Relaxed structures: Pm-3m BaNbO3(100) on Pm-3m SrHg(110)

4 cells of BaNbO3(100) on 3 of SrHg(110), with [011] along [1-10]; the film is strained by +2.5% and −3.4% in the plane and +0.5% along its normal. The learned potential PET-MAD placed the film on the substrate, for up to three pairs of terminations. DFT then relaxed up to 6 Å on each side of the interface, with the rest of the substrate held and the rest of the film rigid, and the same atoms of each slab alone.

The interface (12 Ba, 15 Hg, 12 Nb, 36 O and 15 Sr atoms), relaxed in r2SCAN+rVV10:
90
Lattice="0 5.5842 0 -11.8459 0 0 0 0 38.4" pbc="T T F"
Sr -7.901 5.582 7.185
Sr -3.952 5.582 7.185
Sr -0.003 5.582 7.185
Hg -9.88 2.789 7.361
Hg -5.931 2.789 7.361
Hg -1.982 2.789 7.361
Hg -9.873 0.002 9.953
Hg -5.924 0.002 9.953
Hg -1.975 0.002 9.953
Sr -7.897 2.791 10.045
Sr -3.949 2.791 10.045
Sr 0 2.791 10.045
Sr -7.897 0 12.799
Sr -3.949 0 12.799
Sr 0 0 12.799
Hg -9.872 2.792 12.799
Hg -5.923 2.792 12.799
Hg -1.974 2.792 12.799
Hg -5.909 5.443 15.322
Sr -7.883 2.723 15.486
Hg -2.05 0.029 15.579
Hg -9.844 0.004 15.66
Sr -3.99 2.818 15.659
Sr -0.07 2.823 15.749
Hg -6.16 0.86 17.835
Hg -0.149 0.255 17.901
Hg -9.581 3.644 17.965
Sr -3.115 0.708 19.126
Sr -9.109 0.819 19.269
Sr -6.155 3.603 19.264
Nb -0.207 0.766 20.933
O -1.733 2.128 20.902
O -7.616 2.186 20.949
O -4.638 2.16 20.903
O -4.641 4.963 20.913
O -1.733 4.968 20.943
Nb -6.124 0.781 20.956
O -10.564 2.142 20.976
Nb -3.117 3.546 20.988
Nb -9.149 3.575 20.998
O -10.547 4.997 20.998
O -7.621 4.97 20.956
Ba -0.218 3.558 22.944
Ba -9.105 0.773 23.043
O -6.139 0.775 23.047
Ba -3.185 0.762 23.023
O -0.25 0.765 23.015
Ba -6.148 3.566 23.036
O -3.228 3.554 23.029
O -9.092 3.563 23.056
Nb -6.15 0.769 25.088
Nb -0.234 0.766 25.066
O -10.597 2.164 25.081
O -7.632 2.166 25.1
O -4.673 2.164 25.1
O -1.715 2.164 25.079
Nb -9.118 3.561 25.091
Nb -3.192 3.559 25.092
O -10.597 4.955 25.081
O -7.632 4.958 25.098
O -4.673 4.957 25.097
O -1.714 4.954 25.079
Ba -9.116 0.768 27.122
Ba -3.193 0.768 27.122
Ba -6.154 3.56 27.122
Ba -0.232 3.56 27.122
O -6.153 0.768 27.153
O -0.23 0.768 27.153
O -9.114 3.56 27.153
O -3.192 3.56 27.153
Nb -6.152 0.771 29.209
Nb -0.23 0.771 29.209
O -10.594 2.165 29.211
O -7.633 2.166 29.21
O -4.671 2.165 29.211
O -1.711 2.166 29.21
Nb -9.114 3.563 29.209
Nb -3.191 3.563 29.209
O -10.595 4.958 29.21
O -7.632 4.957 29.211
O -4.672 4.958 29.21
O -1.709 4.957 29.211
Ba -9.107 0.772 31.16
O -6.158 0.766 31.232
Ba -3.184 0.772 31.16
O -0.235 0.766 31.232
O -9.119 3.558 31.232
Ba -6.146 3.564 31.16
O -3.196 3.558 31.232
Ba -0.223 3.564 31.16

The strained slab of Pm-3m BaNbO3(100) alone (12 Ba, 12 Nb and 36 O atoms), relaxed in r2SCAN+rVV10:
60
Lattice="0 5.5842 0 -11.8459 0 0 0 0 24" pbc="T T F"
O -10.601 2.161 6.895
O -7.639 2.161 6.895
O -4.678 2.161 6.895
O -1.716 2.161 6.895
O -10.6 4.953 6.895
O -7.639 4.953 6.895
O -4.677 4.953 6.895
O -1.716 4.953 6.895
Nb -6.158 0.764 6.964
Nb -0.235 0.764 6.964
Nb -9.12 3.557 6.964
Nb -3.196 3.557 6.964
Ba -9.12 0.764 8.845
Ba -3.197 0.764 8.845
Ba -6.159 3.556 8.845
Ba -0.236 3.556 8.845
O -6.158 0.764 8.907
O -0.236 0.764 8.907
O -9.12 3.556 8.907
O -3.197 3.556 8.907
Nb -6.158 0.763 10.972
Nb -0.235 0.763 10.972
O -10.601 2.159 10.97
O -7.638 2.16 10.97
O -4.678 2.159 10.97
O -1.716 2.16 10.97
Nb -9.12 3.555 10.972
Nb -3.197 3.555 10.972
O -10.6 4.952 10.97
O -7.639 4.951 10.97
O -4.677 4.952 10.97
O -1.716 4.951 10.97
Ba -9.12 0.762 13
O -6.157 0.763 13.031
Ba -3.197 0.762 13
O -0.234 0.763 13.031
O -9.119 3.555 13.031
Ba -6.159 3.554 13
O -3.196 3.555 13.031
Ba -0.236 3.554 13
Nb -6.157 0.765 15.088
Nb -0.234 0.765 15.088
O -10.598 2.16 15.089
O -7.638 2.161 15.089
O -4.675 2.16 15.089
O -1.715 2.161 15.089
Nb -9.118 3.557 15.088
Nb -3.195 3.557 15.088
O -10.599 4.953 15.089
O -7.636 4.952 15.089
O -4.676 4.953 15.089
O -1.714 4.952 15.089
Ba -9.111 0.766 17.038
Ba -3.188 0.766 17.038
Ba -6.15 3.558 17.038
Ba -0.227 3.558 17.038
O -6.162 0.761 17.111
O -0.239 0.761 17.111
O -9.123 3.553 17.111
O -3.2 3.553 17.111

The interface (12 Ba, 15 Hg, 12 Nb, 36 O and 15 Sr atoms), relaxed in r2SCAN+rVV10:
90
Lattice="0 5.5842 0 -11.8459 0 0 0 0 38.4" pbc="T T F"
Sr -7.901 5.582 6.776
Sr -3.952 5.582 6.776
Sr -0.003 5.582 6.776
Hg -9.88 2.789 6.952
Hg -5.931 2.789 6.952
Hg -1.982 2.789 6.952
Hg -9.873 0.002 9.544
Hg -5.924 0.002 9.544
Hg -1.975 0.002 9.544
Sr -7.897 2.791 9.636
Sr -3.949 2.791 9.636
Sr 0 2.791 9.636
Sr -7.897 0 12.39
Sr -3.949 0 12.39
Sr 0 0 12.39
Hg -9.872 2.792 12.39
Hg -5.923 2.792 12.39
Hg -1.974 2.792 12.39
Hg -9.872 0.003 15.092
Sr -7.87 2.794 15.119
Sr -0.026 2.794 15.119
Hg -5.845 0.003 15.198
Hg -2.052 0.004 15.199
Sr -3.949 2.796 15.31
Sr -11.812 0.002 17.693
Sr -7.93 0.001 17.692
Hg -9.871 2.795 17.799
Sr -3.949 0.006 18.099
Hg -6.017 2.791 18.139
Hg -1.881 2.79 18.136
Ba -9.873 2.818 21.306
Ba -3.947 2.817 21.33
Ba -6.888 0.03 21.476
O -3.952 0.024 21.504
Ba -1.013 0.03 21.478
O -9.876 0.026 21.57
O -6.977 2.822 21.589
O -0.933 2.822 21.589
Nb -9.874 0.027 23.49
Nb -3.952 0.027 23.474
O -5.436 1.42 23.504
O -2.468 1.42 23.506
Nb -6.921 2.82 23.489
Nb -0.982 2.82 23.49
O -5.437 4.219 23.506
O -2.467 4.219 23.508
O -11.354 1.418 23.553
O -8.396 1.417 23.554
O -11.353 4.221 23.554
O -8.396 4.222 23.555
O -9.876 0.028 25.574
Ba -6.912 0.027 25.579
O -3.953 0.028 25.551
Ba -0.992 0.027 25.58
Ba -9.875 2.819 25.569
O -6.903 2.819 25.574
Ba -3.952 2.819 25.561
O -1.001 2.819 25.575
Nb -9.875 0.027 27.622
Nb -3.952 0.027 27.622
O -11.356 1.423 27.629
O -8.394 1.422 27.631
O -5.433 1.423 27.629
O -2.471 1.422 27.631
Nb -6.914 2.819 27.622
Nb -0.991 2.819 27.622
O -11.356 4.214 27.631
O -8.395 4.215 27.629
O -5.433 4.214 27.631
O -2.472 4.215 27.629
O -9.875 0.025 29.692
Ba -6.919 0.027 29.727
O -3.952 0.025 29.692
Ba -0.996 0.027 29.727
Ba -9.88 2.819 29.727
O -6.914 2.817 29.692
Ba -3.957 2.819 29.727
O -0.991 2.817 29.692
Nb -9.881 0.029 31.634
Nb -3.958 0.029 31.634
Nb -6.919 2.821 31.634
Nb -0.996 2.821 31.634
O -11.358 1.426 31.704
O -8.397 1.425 31.707
O -5.435 1.426 31.704
O -2.474 1.425 31.707
O -11.358 4.217 31.707
O -8.397 4.218 31.704
O -5.435 4.217 31.707
O -2.474 4.218 31.704

The strained slab of Pm-3m BaNbO3(100) alone (12 Ba, 12 Nb and 36 O atoms), relaxed in r2SCAN+rVV10:
60
Lattice="0 5.5842 0 -11.8459 0 0 0 0 24" pbc="T T F"
O -9.875 0.025 6.927
Ba -6.911 0.026 6.918
O -3.952 0.025 6.927
Ba -0.989 0.026 6.917
Ba -9.87 2.818 6.917
O -6.919 2.817 6.927
Ba -3.947 2.818 6.918
O -0.996 2.817 6.927
Nb -9.875 0.026 8.899
Nb -3.952 0.026 8.899
O -11.356 1.422 8.911
O -8.394 1.421 8.913
O -5.433 1.422 8.911
O -2.471 1.421 8.913
Nb -6.913 2.818 8.899
Nb -0.99 2.818 8.899
O -11.356 4.214 8.911
O -8.394 4.214 8.913
O -5.433 4.214 8.911
O -2.471 4.214 8.913
O -9.876 0.026 10.966
Ba -6.913 0.026 10.992
O -3.953 0.026 10.966
Ba -0.99 0.026 10.992
Ba -9.875 2.818 10.992
O -6.913 2.818 10.966
Ba -3.952 2.818 10.992
O -0.99 2.818 10.966
Nb -9.875 0.026 13.025
Nb -3.952 0.026 13.025
O -11.356 1.422 13.032
O -8.394 1.421 13.033
O -5.433 1.422 13.032
O -2.471 1.421 13.033
Nb -6.913 2.818 13.025
Nb -0.99 2.818 13.025
O -11.355 4.213 13.033
O -8.395 4.214 13.032
O -5.433 4.213 13.033
O -2.472 4.214 13.032
O -9.875 0.024 15.095
Ba -6.919 0.026 15.13
O -3.952 0.024 15.095
Ba -0.996 0.026 15.13
Ba -9.88 2.818 15.13
O -6.914 2.816 15.095
Ba -3.957 2.818 15.13
O -0.991 2.816 15.095
Nb -9.88 0.028 17.037
Nb -3.958 0.028 17.037
Nb -6.919 2.82 17.037
Nb -0.996 2.82 17.037
O -11.358 1.425 17.107
O -8.397 1.424 17.11
O -5.435 1.425 17.107
O -2.474 1.424 17.11
O -11.358 4.216 17.11
O -8.397 4.217 17.107
O -5.435 4.216 17.11
O -2.474 4.217 17.107
